Relaxed surfaces of InAg3Au3 (R3)

Miller indices refer to the conventional cell with roughly a = 7.8 Å, c = 7.2 Å. A slab's termination, or an adsorbate's site, needn't be the most stable one. Unless it was free, the lattice is the bulk crystal's, which may come from another functional.

A (3-1-21) slab (15 Ag, 15 Au and 5 In atoms), relaxed in r2SCAN with the first 7 atoms held:
35
Lattice="5.0897 0 0 -2.5234 10.2973 0 0 0 24.074" pbc="T T F"
Ag 3.389 2.937 11.997
Ag 0.876 4.371 12.048
Au 0.901 7.34 12.045
Au -1.686 8.851 12.011
Au 0.83 1.476 12.077
In 3.445 5.953 12.07
Ag 0.827 10.286 12.058
In -0.845 4.531 7.067
Ag 4.205 1.487 7.201
Ag 1.699 8.82 7.196
Ag 1.696 2.908 7.251
Au 1.698 5.88 7.284
Au -0.837 7.404 7.278
Au -0.853 10.275 7.292
In 0.02 0.087 9.648
Au -0.011 2.989 9.615
Ag 2.542 7.367 9.612
Au 2.573 1.486 9.674
Ag 2.52 4.401 9.656
Au -0.031 5.857 9.697
Ag 0.056 8.796 9.659
Au 1.759 2.926 14.433
Au -0.845 4.459 14.397
Ag 1.704 8.795 14.385
Ag -0.811 10.249 14.443
In 4.253 1.517 14.463
Ag 1.671 5.875 14.485
Au -0.872 7.352 14.469
Au 5.067 0.026 16.797
Au -0.006 2.933 16.8
Ag 2.56 4.396 16.819
Au 0.073 8.786 16.825
Ag 2.507 1.425 16.92
Ag 0.032 5.824 16.857
In 2.623 7.451 17.074

A (0001) slab (15 Ag, 15 Au and 5 In atoms), relaxed in r2SCAN with the first 7 atoms held:
35
Lattice="7.77 0 0 3.885 6.729 0 0 0 24.1255" pbc="T T F"
Ag 6.124 0.285 12.009
Ag 1.07 1.283 12.009
Au 6.622 3.192 12.038
Au 9.465 4.139 12.038
Ag 4.461 5.161 12.009
Au 7.224 6.127 12.038
In 3.885 2.243 12.117
In 0 0 7.085
Ag 8.344 2.904 7.235
Ag 6.113 4.78 7.235
Ag 8.853 5.774 7.235
Au 2.772 0.972 7.267
Au 5.543 1.914 7.267
Au 3.341 3.843 7.267
Ag 4.444 0.666 9.641
Au 7.243 1.606 9.64
Ag 2.24 2.547 9.641
Ag 4.971 3.515 9.641
Au 10.528 5.469 9.64
Au 5.54 6.383 9.64
In 7.77 4.486 9.698
Au 2.75 0.944 14.437
Au 5.578 1.91 14.437
Ag 8.338 2.929 14.396
Au 3.327 3.875 14.437
Ag 6.137 4.772 14.396
Ag 8.834 5.757 14.396
In 0 0 14.506
Ag 4.466 0.648 16.797
Au 7.227 1.651 16.834
Ag 2.213 2.538 16.797
Ag 4.976 3.544 16.797
Au 10.497 5.433 16.834
Au 5.586 6.374 16.834
In 7.77 4.486 17.131

A (10-11) slab (9 Ag, 9 Au and 3 In atoms), relaxed in r2SCAN with the first 7 atoms held:
21
Lattice="5.0897 0 0 -0.8411 5.0198 0 0 0 28.3854" pbc="T T F"
In 3.445 4.071 12.12
Au 1.742 0.281 12.761
Au 4.245 1.625 13.453
Ag 1.669 2.863 14.18
Au 4.238 4.161 14.907
Ag 2.548 0.463 15.535
Ag 0.035 1.698 16.265
In 0.001 0.181 7.22
Au 2.512 1.309 7.925
Au -0.063 2.714 8.452
Ag 2.476 3.864 9.166
Au 0.828 0.133 10.025
Ag 3.418 1.47 10.634
Ag 0.898 2.703 11.319
In 2.583 3.078 17.045
Au 0.036 4.294 17.65
Au 3.371 0.65 18.345
Ag 0.871 1.855 19.167
Au 3.423 3.109 19.906
Ag 0.855 4.403 20.4
Ag 4.216 0.636 20.99

A (11-20) slab (12 Ag, 12 Au and 4 In atoms), relaxed in r2SCAN with the first 12 atoms held:
28
Lattice="5.0897 0 0 -1.6823 6.3576 0 0 0 29.364" pbc="T T F"
Ag 3.389 3.608 11.579
Au 0.83 2.285 12.204
Ag 3.351 0.9 12.748
Au -0.845 5.911 13.246
Au 1.742 4.524 13.848
In -0.803 3.249 14.394
Ag 1.717 1.775 14.97
Ag 4.23 0.429 15.464
Au -0.011 5.463 16.089
Ag 2.51 4.079 16.633
Au -0.004 2.732 17.131
Au 2.583 1.345 17.733
Ag 1.573 1.554 7.411
Ag 4.107 0.303 7.821
Au -0.09 5.304 8.323
Ag 2.463 3.966 8.709
Au -0.09 2.721 9.312
Au 2.563 1.365 10.03
In 0.031 0.039 10.52
Ag 0.892 4.93 11.069
In 0.011 0.081 18.299
Ag 0.864 4.977 18.833
Ag 3.386 3.577 19.297
Au 0.857 2.284 20.033
Ag 3.397 1.01 20.717
Au -0.795 6.007 21.007
Au 1.832 4.612 21.487
In -0.69 3.456 22.145
